Relaxed structures: I4/mmm In(110) on Fd-3m LaRu2(100)

5 cells of In(110) on 2 of LaRu2(100), with [1-13] along [001]; the film is strained by +3.5% and +2.6% in the plane and −4.8% along its normal. The learned potential PET-MAD placed the film on the substrate, for up to three pairs of terminations. DFT then relaxed up to 6 Å on each side of the interface, with the rest of the substrate held and the rest of the film rigid, and the same atoms of each slab alone.

The interface (In25La14Ru28), relaxed in r2SCAN+rVV10:
67
Lattice="5.4147 5.4147 0 -5.4147 5.4147 0 0 0 38.4" pbc="T T F"
La -2.72 5.404 7.668
La 2.694 5.404 7.668
Ru 0.001 1.438 8.693
Ru -0.01 3.933 8.698
Ru 0.001 6.853 8.693
Ru -0.01 9.348 8.698
La -2.71 8.112 9.593
La 2.705 8.112 9.593
Ru -4.012 5.405 10.382
Ru -1.393 5.403 10.379
Ru 1.403 5.405 10.382
Ru 4.022 5.403 10.379
La 0 2.7 11.493
La 0 8.115 11.493
Ru -2.707 4.082 12.425
Ru 2.708 4.082 12.425
Ru -2.71 6.716 12.423
Ru 2.704 6.716 12.423
La 0 0 13.318
La 0 5.415 13.318
Ru -1.354 2.707 14.275
Ru 1.354 2.707 14.275
Ru -1.354 8.122 14.275
Ru 1.354 8.122 14.275
La -2.68 5.425 15.303
La 2.744 5.427 15.293
Ru 0.053 3.91 16.232
Ru 0.063 6.91 16.209
Ru 0.018 9.531 16.221
Ru 0.014 1.362 16.329
La -2.723 2.778 17.142
La -2.69 8.135 17.136
Ru 1.064 5.449 18.062
Ru 4.05 5.546 18.245
Ru -1.319 5.39 18.277
Ru -4.097 5.515 18.265
La -0.062 8.599 19.305
La 0.002 2.487 19.46
Ru 2.413 4.076 19.785
Ru 2.39 6.91 19.773
Ru -2.486 6.865 19.913
Ru -2.44 3.98 20.098
In 0.062 5.609 20.719
In -4.075 5.472 21.623
In 3.817 5.554 21.629
In 2.57 2.854 22.256
In 1.693 7.732 22.334
In -1.22 3.901 22.671
In -0.364 9.14 24.082
In 0.137 1.734 24.211
In 1.66 5.263 24.192
In -2.035 6.174 24.395
In 2.489 2.891 26.527
In -0.76 3.974 26.527
In -4.009 5.057 26.527
In 3.572 6.14 26.527
In 0.323 7.223 26.527
In 0.324 1.803 28.75
In 1.407 5.051 28.75
In -1.842 6.134 28.75
In 2.49 8.3 28.75
In -0.759 9.383 28.75
In 2.49 2.89 30.974
In -0.759 3.973 30.974
In -4.008 5.056 30.974
In 3.573 6.138 30.974
In 0.324 7.221 30.974

The strained slab of I4/mmm In(110) alone (In25), relaxed in r2SCAN+rVV10:
25
Lattice="5.4147 5.4147 0 -5.4147 5.4147 0 0 0 22.4" pbc="T T F"
In -0.242 3.919 6.502
In -3.491 5.002 6.502
In 4.089 6.085 6.502
In 0.841 7.168 6.502
In -2.408 8.251 6.502
In 0.84 1.754 8.879
In -2.409 2.837 8.879
In 1.923 5.003 8.879
In -1.326 6.086 8.879
In -0.243 9.334 8.879
In -0.242 3.919 11.203
In -3.491 5.002 11.203
In 4.09 6.085 11.203
In 0.841 7.168 11.203
In -2.408 8.251 11.203
In 0.842 1.748 13.426
In -2.407 2.831 13.426
In 1.925 4.997 13.426
In -1.324 6.08 13.426
In -0.241 9.329 13.426
In -0.241 3.918 15.65
In -3.49 5.001 15.65
In 4.091 6.084 15.65
In 0.842 7.167 15.65
In -2.407 8.25 15.65

The interface (In25La14Ru28), relaxed in r2SCAN+rVV10:
67
Lattice="5.4147 5.4147 0 -5.4147 5.4147 0 0 0 35.84" pbc="T T F"
Ru 0.001 1.398 6.717
La 2.706 2.707 6.681
Ru 0.005 3.956 6.717
Ru 0.001 6.812 6.717
La 2.706 8.122 6.681
Ru 0.005 9.371 6.717
Ru -3.898 5.409 8.123
Ru -1.514 5.409 8.115
Ru 1.517 5.409 8.123
Ru 3.9 5.409 8.115
La 0.002 2.702 9.207
La 0.002 8.117 9.207
Ru -2.709 3.956 10.068
Ru 2.705 3.956 10.068
Ru -2.706 6.851 10.061
Ru 2.709 6.851 10.061
La 0 0 11.031
La 0 5.415 11.031
Ru -1.354 2.707 12.048
Ru 1.354 2.707 12.048
Ru -1.354 8.122 12.048
Ru 1.354 8.122 12.048
La -2.707 5.415 13.005
La 2.707 5.415 13.005
Ru -0.027 4.133 13.939
Ru -0.017 6.7 13.938
Ru -0.019 9.534 13.937
Ru -0.014 1.276 13.952
La 2.667 2.716 14.836
La 2.68 8.124 14.81
Ru -4.021 5.445 15.87
Ru 1.399 5.403 15.86
Ru 3.962 5.406 15.898
Ru -1.456 5.452 15.903
La -0.083 2.715 16.697
La -0.034 8.139 16.661
Ru -2.719 3.975 17.766
Ru 2.702 6.839 17.79
Ru 2.645 4.012 17.856
Ru -2.769 6.815 17.854
La 0.057 5.464 18.476
La 0 10.806 18.518
In 1.104 2.711 19.991
In -1.313 8.12 20.011
In 1.626 8.128 19.961
In -2.6 5.405 20.255
In 2.749 5.377 20.373
In -0.591 1.158 22.078
In -0.559 4.232 22.122
In 1.064 6.652 22.619
In -3.876 4.414 22.734
In -2.511 7.849 22.816
In 0.692 1.195 24.878
In 1.774 4.444 24.878
In -1.474 5.527 24.878
In 2.857 7.693 24.878
In -0.391 8.775 24.878
In -0.39 3.356 27.101
In -3.639 4.438 27.101
In 3.941 5.521 27.101
In 0.693 6.604 27.101
In -2.556 7.687 27.101
In 0.693 1.194 29.325
In 1.776 4.442 29.325
In -1.473 5.525 29.325
In 2.859 7.691 29.325
In -0.39 8.774 29.325

The interface (In25La14Ru28), relaxed in r2SCAN+rVV10:
67
Lattice="5.4147 5.4147 0 -5.4147 5.4147 0 0 0 38.4" pbc="T T F"
Ru -0.008 4.433 7.53
Ru -0.008 9.848 7.53
La -2.72 2.785 7.764
La 2.695 2.785 7.764
Ru -3.924 5.464 9.038
Ru -1.51 5.47 9.029
Ru 1.491 5.464 9.038
Ru 3.904 5.47 9.029
La -0.008 2.683 9.868
La -0.008 8.097 9.868
Ru -2.718 4.03 10.861
Ru 2.697 4.03 10.861
Ru -2.712 6.954 10.919
Ru 2.702 6.954 10.919
La -0.006 5.4 11.888
La -0.006 10.814 11.888
Ru -1.354 2.707 12.853
Ru 1.354 2.707 12.853
Ru -1.354 8.122 12.853
Ru 1.354 8.122 12.853
La -2.707 5.415 13.81
La 2.707 5.415 13.81
Ru 0 1.354 14.768
Ru 0 4.061 14.768
Ru 0 6.768 14.768
Ru 0 9.476 14.768
La -2.671 2.748 15.687
La -2.735 8.086 15.734
Ru 1.247 5.425 16.701
Ru 4.148 5.46 16.698
Ru -1.266 5.337 16.804
Ru -4.174 5.415 16.803
La 0.027 8.136 17.601
La 0.005 2.666 17.853
Ru 2.642 6.533 18.433
Ru 2.724 3.884 18.495
Ru -2.807 4.35 18.552
Ru -2.66 6.775 18.819
La 0.217 5.557 19.868
La 4.878 5.226 20.006
Ru 2.097 8.044 20.247
Ru -0.856 7.962 20.493
In 1.918 2.933 21.002
In -2.83 5.298 21.189
In -0.956 2.897 21.71
In 2.439 6.158 22.43
In 0.743 8.81 22.579
In -1.403 6.878 23.212
In 0.858 1.076 23.91
In 0.378 4.474 24.024
In 3.851 4.374 24.403
In -2.778 2.939 24.803
In 2.513 2.986 26.805
In -0.736 4.069 26.805
In -3.985 5.152 26.805
In 3.596 6.235 26.805
In 0.347 7.318 26.805
In 0.348 1.898 29.028
In -2.901 2.981 29.028
In 1.431 5.147 29.028
In -1.818 6.229 29.028
In -0.735 9.478 29.028
In 2.514 2.985 31.252
In -0.735 4.068 31.252
In -3.983 5.151 31.252
In 3.597 6.234 31.252
In 0.348 7.316 31.252
